Relaxed structures from a DFT study of F2 adsorbed on α-quartz SiO2(0001) with 9.7 geminal silanols per nm²

They can include metastable forms and reference structures, such as a clean host or a free molecule. Learned potentials proposed many of the starting structures, and made any amorphous part.

A slab (F2H28O84Si35), relaxed in r2SCAN+rVV10 with the first 56 atoms held:
149
Lattice="12.8783 0 0 -6.4392 11.153 0 0 0 26" pbc="T T F"
O 4.898 0.035 5
H 0.004 0.703 5.009
O 0.299 1.628 5
H 8.283 2.296 5.009
O 8.578 3.221 5
H 3.683 3.89 5.009
O 3.978 4.815 5
H -0.916 5.483 5.009
O -0.621 6.408 5
H 7.363 7.076 5.009
O 7.658 8.001 5
H 2.764 8.669 5.009
O 3.058 9.595 5
H -1.836 10.263 5.009
H 6.634 0.006 5.192
H 2.035 1.599 5.192
H 10.314 3.192 5.192
H 5.714 4.786 5.192
H 1.115 6.379 5.192
H -3.485 7.972 5.192
H 4.794 9.565 5.192
O 7.541 0.274 5.441
O 2.942 1.867 5.441
O -1.658 3.46 5.441
O 6.621 5.053 5.441
O 2.022 6.647 5.441
O -2.578 8.24 5.441
O 5.701 9.833 5.441
Si 4.106 0.968 6.098
Si -0.493 2.562 6.098
Si 7.786 4.155 6.098
Si 3.187 5.748 6.098
Si -1.413 7.341 6.098
Si 6.866 8.935 6.098
Si 2.267 10.528 6.098
O 9.677 0.513 6.697
O 5.077 2.107 6.697
O 0.478 3.7 6.697
O 8.757 5.293 6.697
O 4.157 6.887 6.697
O -0.442 8.48 6.697
O -5.042 10.073 6.697
O -0.869 1.538 7.291
O 7.41 3.131 7.291
O 2.81 4.724 7.291
O -1.789 6.317 7.291
O 6.49 7.911 7.291
O 1.891 9.504 7.291
O -2.709 11.097 7.291
Si 10.744 0.739 7.89
Si 6.144 2.333 7.89
Si 1.545 3.926 7.89
Si -3.054 5.519 7.89
Si 5.224 7.113 7.89
Si 0.625 8.706 7.89
Si -3.974 10.299 7.89
O 6.618 0.914 8.487
O 2.017 2.506 8.485
O 10.296 4.098 8.481
O 5.696 5.693 8.484
O 1.097 7.286 8.486
O -3.502 8.879 8.485
O 4.778 10.472 8.485
O 10.066 1.573 9.096
O 5.465 3.169 9.095
O 0.867 4.761 9.095
O 9.146 6.353 9.096
O 4.547 7.947 9.096
O -0.052 9.541 9.095
O -4.652 11.134 9.095
Si 1.749 1.475 9.7
Si 10.027 3.069 9.697
Si 5.427 4.663 9.699
Si 0.828 6.255 9.7
Si -3.772 7.847 9.699
Si 4.509 9.442 9.699
Si -0.09 11.035 9.701
O 4.896 0.089 10.376
O 0.297 1.683 10.377
O 8.576 3.277 10.375
O 3.978 4.875 10.38
O -0.624 6.462 10.376
O 7.654 8.055 10.374
O 3.057 9.65 10.375
O 7.491 0.117 10.821
O 2.893 1.713 10.817
O -1.707 3.31 10.812
O 6.571 4.9 10.816
O 1.97 6.493 10.819
O -2.63 8.083 10.819
O 5.651 9.679 10.818
Si 4.191 1.032 11.485
Si -0.41 2.631 11.481
Si 7.87 4.221 11.482
Si 3.268 5.816 11.489
Si -1.331 7.404 11.485
Si 6.95 8.998 11.484
Si 2.349 10.586 11.487
O 9.857 0.53 11.993
O 5.262 2.126 11.987
O 0.662 3.724 11.983
O 8.939 5.316 11.986
O 4.333 6.914 11.996
O -0.265 8.502 11.989
O -4.858 10.093 11.985
O 3.74 0.205 12.798
O -0.866 1.811 12.797
O 7.422 3.394 12.797
O 2.819 4.986 12.801
O -1.78 6.575 12.799
O 6.502 8.169 12.797
O 1.901 9.752 12.797
Si 10.778 0.885 13.28
Si 6.174 2.483 13.281
Si 1.571 4.075 13.281
Si -3.031 5.671 13.282
Si 5.25 7.268 13.287
Si 0.647 8.854 13.285
Si -3.949 10.451 13.281
O 6.925 1.236 13.986
O 2.312 2.823 13.987
O -2.292 4.418 13.991
O 5.988 6.014 13.994
O 1.373 7.596 13.995
O -3.209 9.201 13.992
O 5.11 10.795 13.97
H 6.521 0.367 14.185
H 8.881 1.587 14.247
H 1.902 1.956 14.178
H 10.173 3.557 14.195
H 5.578 5.147 14.184
H 0.962 6.728 14.174
H -3.619 8.335 14.184
H 4.693 9.94 14.197
H 0.609 -0.001 14.274
O 1.563 0.195 14.287
O 9.841 1.756 14.306
H 4.295 3.18 14.283
O 5.248 3.376 14.292
H -0.311 4.767 14.283
O 0.642 4.965 14.292
H 7.969 6.371 14.284
O 8.923 6.566 14.291
H 3.386 7.986 14.313
O 4.341 8.173 14.302
H -1.231 9.57 14.274
O -0.276 9.762 14.285
F 2.701 10.841 15.719
F 2.203 9.582 16.111

A slab (F2H28O84Si35), relaxed in r2SCAN+rVV10 with the first 56 atoms held:
149
Lattice="12.8783 0 0 -6.4392 11.153 0 0 0 26" pbc="T T F"
O 4.898 0.035 5
H 0.004 0.703 5.009
O 0.299 1.628 5
H 8.283 2.296 5.009
O 8.578 3.221 5
H 3.683 3.89 5.009
O 3.978 4.815 5
H -0.916 5.483 5.009
O -0.621 6.408 5
H 7.363 7.076 5.009
O 7.658 8.001 5
H 2.764 8.669 5.009
O 3.058 9.595 5
H -1.836 10.263 5.009
H 6.634 0.006 5.192
H 2.035 1.599 5.192
H 10.314 3.192 5.192
H 5.714 4.786 5.192
H 1.115 6.379 5.192
H -3.485 7.972 5.192
H 4.794 9.565 5.192
O 7.541 0.274 5.441
O 2.942 1.867 5.441
O -1.658 3.46 5.441
O 6.621 5.053 5.441
O 2.022 6.647 5.441
O -2.578 8.24 5.441
O 5.701 9.833 5.441
Si 4.106 0.968 6.098
Si -0.493 2.562 6.098
Si 7.786 4.155 6.098
Si 3.187 5.748 6.098
Si -1.413 7.341 6.098
Si 6.866 8.935 6.098
Si 2.267 10.528 6.098
O 9.677 0.513 6.697
O 5.077 2.107 6.697
O 0.478 3.7 6.697
O 8.757 5.293 6.697
O 4.157 6.887 6.697
O -0.442 8.48 6.697
O -5.042 10.073 6.697
O -0.869 1.538 7.291
O 7.41 3.131 7.291
O 2.81 4.724 7.291
O -1.789 6.317 7.291
O 6.49 7.911 7.291
O 1.891 9.504 7.291
O -2.709 11.097 7.291
Si 10.744 0.739 7.89
Si 6.144 2.333 7.89
Si 1.545 3.926 7.89
Si -3.054 5.519 7.89
Si 5.224 7.113 7.89
Si 0.625 8.706 7.89
Si -3.974 10.299 7.89
O 6.619 0.913 8.483
O 2.018 2.506 8.485
O 10.296 4.099 8.485
O 5.696 5.692 8.484
O 1.097 7.285 8.484
O -3.502 8.879 8.485
O 4.777 10.472 8.485
O 10.066 1.574 9.096
O 5.466 3.167 9.096
O 0.866 4.761 9.095
O 9.146 6.354 9.095
O 4.545 7.947 9.095
O -0.051 9.541 9.096
O -4.652 11.134 9.096
Si 1.75 1.476 9.7
Si 10.027 3.068 9.7
Si 5.428 4.662 9.699
Si 0.828 6.256 9.699
Si -3.771 7.848 9.7
Si 4.506 9.441 9.699
Si -0.089 11.036 9.699
O 4.898 0.093 10.374
O 0.298 1.683 10.377
O 8.575 3.275 10.377
O 3.977 4.869 10.377
O -0.622 6.466 10.379
O 7.654 8.055 10.376
O 3.055 9.649 10.376
O 7.493 0.122 10.817
O 2.893 1.714 10.817
O -1.708 3.305 10.817
O 6.572 4.9 10.815
O 1.973 6.494 10.816
O -2.629 8.086 10.819
O 5.649 9.678 10.818
Si 4.191 1.032 11.484
Si -0.409 2.627 11.485
Si 7.869 4.22 11.484
Si 3.27 5.814 11.484
Si -1.331 7.407 11.487
Si 6.947 8.998 11.484
Si 2.35 10.592 11.486
O 9.863 0.531 11.989
O 5.259 2.125 11.993
O 0.659 3.724 11.987
O 8.94 5.314 11.985
O 4.34 6.909 11.987
O -0.265 8.505 11.993
O -4.863 10.095 11.987
O 3.739 0.198 12.792
O -0.858 1.8 12.799
O 7.417 3.396 12.799
O 2.818 4.989 12.799
O -1.781 6.577 12.8
O 6.499 8.171 12.799
O 1.898 9.766 12.799
Si 10.772 0.891 13.283
Si 6.172 2.485 13.286
Si 1.569 4.082 13.282
Si -3.03 5.67 13.281
Si 5.249 7.265 13.283
Si 0.648 8.861 13.286
Si -3.946 10.444 13.278
O 6.923 1.237 13.99
O 2.311 2.831 13.991
O -2.289 4.419 13.992
O 5.987 6.014 13.995
O 1.389 7.61 13.995
O -3.211 9.19 13.986
O 5.077 10.796 13.996
H 6.506 0.377 14.199
H 1.901 1.966 14.183
H 10.18 3.551 14.182
H 5.578 5.147 14.185
H 0.98 6.743 14.185
H -3.622 8.323 14.176
H 4.667 9.928 14.184
O 1.565 0.186 14.29
H 8.89 1.591 14.279
O 9.845 1.786 14.29
H 4.295 3.175 14.3
O 5.247 3.38 14.296
H -0.31 4.78 14.284
O 0.644 4.977 14.291
H 7.968 6.367 14.283
O 8.922 6.564 14.29
H 3.371 7.969 14.284
O 4.325 8.165 14.289
H -1.225 9.566 14.299
O -0.271 9.76 14.298
H -5.828 11.139 14.292
F 3.573 0.615 15.832
F 4.886 0.828 16.286

A slab (F2H28O84Si35), relaxed in r2SCAN+rVV10 with the first 56 atoms held:
149
Lattice="12.8783 0 0 -6.4392 11.153 0 0 0 26" pbc="T T F"
O 4.898 0.035 5
H 0.004 0.703 5.009
O 0.299 1.628 5
H 8.283 2.296 5.009
O 8.578 3.221 5
H 3.683 3.89 5.009
O 3.978 4.815 5
H -0.916 5.483 5.009
O -0.621 6.408 5
H 7.363 7.076 5.009
O 7.658 8.001 5
H 2.764 8.669 5.009
O 3.058 9.595 5
H -1.836 10.263 5.009
H 6.634 0.006 5.192
H 2.035 1.599 5.192
H 10.314 3.192 5.192
H 5.714 4.786 5.192
H 1.115 6.379 5.192
H -3.485 7.972 5.192
H 4.794 9.565 5.192
O 7.541 0.274 5.441
O 2.942 1.867 5.441
O -1.658 3.46 5.441
O 6.621 5.053 5.441
O 2.022 6.647 5.441
O -2.578 8.24 5.441
O 5.701 9.833 5.441
Si 4.106 0.968 6.098
Si -0.493 2.562 6.098
Si 7.786 4.155 6.098
Si 3.187 5.748 6.098
Si -1.413 7.341 6.098
Si 6.866 8.935 6.098
Si 2.267 10.528 6.098
O 9.677 0.513 6.697
O 5.077 2.107 6.697
O 0.478 3.7 6.697
O 8.757 5.293 6.697
O 4.157 6.887 6.697
O -0.442 8.48 6.697
O -5.042 10.073 6.697
O -0.869 1.538 7.291
O 7.41 3.131 7.291
O 2.81 4.724 7.291
O -1.789 6.317 7.291
O 6.49 7.911 7.291
O 1.891 9.504 7.291
O -2.709 11.097 7.291
Si 10.744 0.739 7.89
Si 6.144 2.333 7.89
Si 1.545 3.926 7.89
Si -3.054 5.519 7.89
Si 5.224 7.113 7.89
Si 0.625 8.706 7.89
Si -3.974 10.299 7.89
O 6.612 0.913 8.487
O 2.019 2.508 8.488
O 10.3 4.098 8.481
O 5.695 5.692 8.483
O 1.098 7.288 8.488
O -3.503 8.879 8.485
O 4.777 10.471 8.481
O 10.067 1.573 9.096
O 5.467 3.168 9.097
O 0.866 4.762 9.095
O 9.147 6.352 9.096
O 4.543 7.946 9.095
O -0.055 9.542 9.095
O -4.649 11.136 9.096
Si 1.752 1.476 9.702
Si 10.03 3.069 9.696
Si 5.428 4.663 9.698
Si 0.829 6.255 9.702
Si -3.772 7.847 9.699
Si 4.504 9.441 9.695
Si -0.093 11.035 9.703
O 4.898 0.089 10.389
O 0.301 1.682 10.379
O 8.577 3.281 10.368
O 3.977 4.868 10.378
O -0.621 6.466 10.381
O 7.652 8.051 10.371
O 3.053 9.652 10.37
O 7.491 0.121 10.818
O 2.897 1.714 10.82
O -1.705 3.306 10.814
O 6.573 4.903 10.814
O 1.974 6.49 10.82
O -2.629 8.086 10.818
O 5.647 9.678 10.813
Si 4.188 1.031 11.497
Si -0.409 2.626 11.485
Si 7.874 4.226 11.476
Si 3.27 5.809 11.488
Si -1.331 7.409 11.488
Si 6.945 8.997 11.476
Si 2.351 10.593 11.482
O 9.86 0.536 11.984
O 5.259 2.117 12.016
O 0.66 3.722 11.988
O 8.945 5.321 11.977
O 4.341 6.903 11.992
O -0.264 8.507 11.992
O -4.863 10.094 11.972
O 3.721 0.199 12.805
O -0.861 1.8 12.798
O 7.429 3.398 12.79
O 2.821 4.979 12.801
O -1.781 6.583 12.803
O 6.498 8.176 12.795
O 1.906 9.762 12.795
Si 10.767 0.894 13.281
Si 6.189 2.491 13.291
Si 1.569 4.076 13.285
Si -3.03 5.672 13.279
Si 5.253 7.267 13.284
Si 0.655 8.859 13.283
Si -3.973 10.442 13.282
O 6.95 1.247 13.995
O 2.301 2.823 13.999
O -2.288 4.419 13.985
O 6 6.022 13.998
O 1.394 7.605 13.989
O -3.232 9.191 13.989
O 5.068 10.795 13.989
H 6.536 0.386 14.203
H 1.885 1.96 14.191
H 10.18 3.553 14.177
H 5.598 5.149 14.185
H 0.983 6.738 14.179
H -3.639 8.323 14.179
H 4.659 9.927 14.18
O 1.53 0.181 14.281
H 8.887 1.593 14.281
O 9.842 1.789 14.289
H 4.33 3.191 14.323
O 5.279 3.402 14.3
H -0.309 4.782 14.282
O 0.645 4.978 14.289
H 7.963 6.362 14.279
O 8.917 6.559 14.289
H 3.373 7.966 14.283
O 4.327 8.164 14.291
H -1.21 9.576 14.304
O -0.256 9.762 14.297
H -5.864 11.141 14.26
F 4.282 0.74 15.215
F 4.642 0.991 16.552

A slab (F2H28O84Si35), relaxed in r2SCAN+rVV10 with the first 56 atoms held:
149
Lattice="12.8783 0 0 -6.4392 11.153 0 0 0 26" pbc="T T F"
O 4.898 0.035 5
H 0.004 0.703 5.009
O 0.299 1.628 5
H 8.283 2.296 5.009
O 8.578 3.221 5
H 3.683 3.89 5.009
O 3.978 4.815 5
H -0.916 5.483 5.009
O -0.621 6.408 5
H 7.363 7.076 5.009
O 7.658 8.001 5
H 2.764 8.669 5.009
O 3.058 9.595 5
H -1.836 10.263 5.009
H 6.634 0.006 5.192
H 2.035 1.599 5.192
H 10.314 3.192 5.192
H 5.714 4.786 5.192
H 1.115 6.379 5.192
H -3.485 7.972 5.192
H 4.794 9.565 5.192
O 7.541 0.274 5.441
O 2.942 1.867 5.441
O -1.658 3.46 5.441
O 6.621 5.053 5.441
O 2.022 6.647 5.441
O -2.578 8.24 5.441
O 5.701 9.833 5.441
Si 4.106 0.968 6.098
Si -0.493 2.562 6.098
Si 7.786 4.155 6.098
Si 3.187 5.748 6.098
Si -1.413 7.341 6.098
Si 6.866 8.935 6.098
Si 2.267 10.528 6.098
O 9.677 0.513 6.697
O 5.077 2.107 6.697
O 0.478 3.7 6.697
O 8.757 5.293 6.697
O 4.157 6.887 6.697
O -0.442 8.48 6.697
O -5.042 10.073 6.697
O -0.869 1.538 7.291
O 7.41 3.131 7.291
O 2.81 4.724 7.291
O -1.789 6.317 7.291
O 6.49 7.911 7.291
O 1.891 9.504 7.291
O -2.709 11.097 7.291
Si 10.744 0.739 7.89
Si 6.144 2.333 7.89
Si 1.545 3.926 7.89
Si -3.054 5.519 7.89
Si 5.224 7.113 7.89
Si 0.625 8.706 7.89
Si -3.974 10.299 7.89
O 6.617 0.913 8.484
O 2.017 2.505 8.483
O 10.298 4.099 8.484
O 5.696 5.692 8.483
O 1.098 7.286 8.485
O -3.502 8.879 8.484
O 4.776 10.472 8.486
O 10.065 1.574 9.095
O 5.466 3.167 9.096
O 0.867 4.761 9.095
O 9.145 6.353 9.095
O 4.546 7.947 9.096
O -0.054 9.541 9.095
O -4.652 11.134 9.096
Si 1.748 1.476 9.698
Si 10.028 3.068 9.698
Si 5.427 4.662 9.698
Si 0.828 6.255 9.699
Si -3.772 7.848 9.698
Si 4.506 9.441 9.7
Si -0.091 11.036 9.698
O 4.897 0.093 10.376
O 0.297 1.683 10.375
O 8.576 3.278 10.374
O 3.976 4.869 10.376
O -0.624 6.463 10.375
O 7.654 8.055 10.375
O 3.055 9.647 10.379
O 7.492 0.12 10.816
O 2.892 1.716 10.815
O -1.708 3.305 10.817
O 6.572 4.902 10.815
O 1.971 6.491 10.818
O -2.628 8.086 10.816
O 5.651 9.679 10.817
Si 4.19 1.036 11.483
Si -0.41 2.625 11.484
Si 7.87 4.223 11.481
Si 3.269 5.81 11.485
Si -1.33 7.406 11.483
Si 6.949 8.998 11.484
Si 2.348 10.592 11.486
O 9.859 0.533 11.988
O 5.258 2.133 11.987
O 0.66 3.72 11.988
O 8.941 5.318 11.984
O 4.338 6.906 11.988
O -0.26 8.502 11.985
O -4.858 10.093 11.985
O 3.738 0.209 12.795
O -0.859 1.796 12.798
O 7.421 3.397 12.796
O 2.82 4.982 12.799
O -1.778 6.579 12.798
O 6.499 8.171 12.797
O 1.895 9.767 12.801
Si 10.769 0.891 13.282
Si 6.176 2.484 13.278
Si 1.57 4.076 13.283
Si -3.028 5.672 13.28
Si 5.249 7.264 13.282
Si 0.647 8.856 13.282
Si -3.947 10.45 13.28
O 6.928 1.228 13.968
O 2.306 2.826 13.998
O -2.288 4.42 13.989
O 5.989 6.014 13.993
O 1.392 7.607 13.991
O -3.2 9.198 13.981
O 5.07 10.794 13.995
H 6.503 0.375 14.179
H 1.901 1.955 14.182
H 10.18 3.553 14.179
H 5.581 5.147 14.185
H 0.982 6.74 14.183
H -3.611 8.332 14.176
H 4.661 9.926 14.183
O 1.563 0.187 14.29
H 8.89 1.593 14.278
O 9.844 1.789 14.289
H 4.306 3.165 14.307
O 5.257 3.372 14.299
H -0.308 4.78 14.284
O 0.646 4.976 14.29
H 7.972 6.373 14.284
O 8.926 6.569 14.289
H 3.371 7.966 14.282
O 4.324 8.162 14.289
H -1.244 9.551 14.258
O -0.289 9.742 14.292
H -5.83 11.143 14.278
F 4.664 0.304 15.861
F 3.776 1.331 16.205

A slab (F2H28O84Si35), relaxed in r2SCAN+rVV10 with the first 56 atoms held:
149
Lattice="12.8783 0 0 -6.4392 11.153 0 0 0 26" pbc="T T F"
O 4.898 0.035 5
H 0.004 0.703 5.009
O 0.299 1.628 5
H 8.283 2.296 5.009
O 8.578 3.221 5
H 3.683 3.89 5.009
O 3.978 4.815 5
H -0.916 5.483 5.009
O -0.621 6.408 5
H 7.363 7.076 5.009
O 7.658 8.001 5
H 2.764 8.669 5.009
O 3.058 9.595 5
H -1.836 10.263 5.009
H 6.634 0.006 5.192
H 2.035 1.599 5.192
H 10.314 3.192 5.192
H 5.714 4.786 5.192
H 1.115 6.379 5.192
H -3.485 7.972 5.192
H 4.794 9.565 5.192
O 7.541 0.274 5.441
O 2.942 1.867 5.441
O -1.658 3.46 5.441
O 6.621 5.053 5.441
O 2.022 6.647 5.441
O -2.578 8.24 5.441
O 5.701 9.833 5.441
Si 4.106 0.968 6.098
Si -0.493 2.562 6.098
Si 7.786 4.155 6.098
Si 3.187 5.748 6.098
Si -1.413 7.341 6.098
Si 6.866 8.935 6.098
Si 2.267 10.528 6.098
O 9.677 0.513 6.697
O 5.077 2.107 6.697
O 0.478 3.7 6.697
O 8.757 5.293 6.697
O 4.157 6.887 6.697
O -0.442 8.48 6.697
O -5.042 10.073 6.697
O -0.869 1.538 7.291
O 7.41 3.131 7.291
O 2.81 4.724 7.291
O -1.789 6.317 7.291
O 6.49 7.911 7.291
O 1.891 9.504 7.291
O -2.709 11.097 7.291
Si 10.744 0.739 7.89
Si 6.144 2.333 7.89
Si 1.545 3.926 7.89
Si -3.054 5.519 7.89
Si 5.224 7.113 7.89
Si 0.625 8.706 7.89
Si -3.974 10.299 7.89
O 6.62 0.907 8.467
O 2.012 2.506 8.492
O 10.307 4.108 8.499
O 5.696 5.692 8.483
O 1.102 7.287 8.483
O -3.5 8.881 8.485
O 4.788 10.477 8.491
O 10.062 1.577 9.089
O 5.466 3.166 9.097
O 0.868 4.76 9.096
O 9.139 6.362 9.092
O 4.554 7.952 9.1
O -0.076 9.531 9.085
O -4.652 11.132 9.099
Si 1.737 1.472 9.703
Si 10.024 3.066 9.703
Si 5.426 4.662 9.698
Si 0.826 6.256 9.695
Si -3.771 7.855 9.704
Si 4.512 9.447 9.705
Si -0.127 11.029 9.671
O 4.849 0.101 10.309
O 0.279 1.669 10.372
O 8.564 3.277 10.358
O 3.974 4.877 10.371
O -0.628 6.46 10.367
O 7.67 8.095 10.4
O 3.048 9.667 10.357
O 7.429 0.095 10.813
O 2.864 1.71 10.839
O -1.723 3.28 10.843
O 6.568 4.898 10.817
O 1.964 6.494 10.817
O -2.622 8.087 10.819
O 5.641 9.685 10.84
Si 4.176 1.013 11.462
Si -0.429 2.581 11.502
Si 7.862 4.207 11.48
Si 3.258 5.807 11.485
Si -1.328 7.399 11.483
Si 6.938 9.007 11.522
Si 2.307 10.591 11.456
O 9.759 0.604 11.926
O 5.255 2.095 11.972
O 0.637 3.655 12.045
O 8.942 5.29 11.988
O 4.315 6.906 12.01
O -0.254 8.487 11.991
O -4.91 10.112 12.089
O 3.771 0.139 12.755
O -0.9 1.706 12.789
O 7.419 3.351 12.777
O 2.806 4.958 12.78
O -1.774 6.559 12.789
O 6.479 8.141 12.802
O 1.904 9.758 12.778
Si 10.645 0.924 13.23
Si 6.171 2.445 13.264
Si 1.578 4.05 13.306
Si -3.021 5.653 13.277
Si 5.285 7.165 13.284
Si 0.669 8.839 13.278
Si -3.903 10.419 13.325
O 6.114 5.893 13.851
F 4.674 10.727 13.905
O 6.924 1.197 13.971
O 2.355 2.828 14.024
O -2.27 4.404 13.983
O 1.421 7.59 13.975
O -3.185 9.135 13.99
H 5.686 5.062 14.142
H 6.518 0.331 14.176
H 1.987 1.946 14.239
H 10.172 3.561 14.209
H 1.01 6.727 14.183
H -3.607 8.272 14.182
H 8.828 1.609 14.309
O 9.784 1.809 14.284
H 4.298 3.159 14.279
O 5.258 3.331 14.289
H -0.293 4.771 14.301
O 0.662 4.957 14.313
H 7.975 6.337 14.26
O 8.93 6.536 14.291
H -1.199 9.519 14.307
O -0.249 9.728 14.301
O 1.79 0.232 14.408
H 3.442 7.889 14.355
O 4.406 7.86 14.467
H -5.33 11.03 14.999
H 5.46 9.023 15.441
O 6.341 9.147 15.87
F 6.264 10.545 16.206
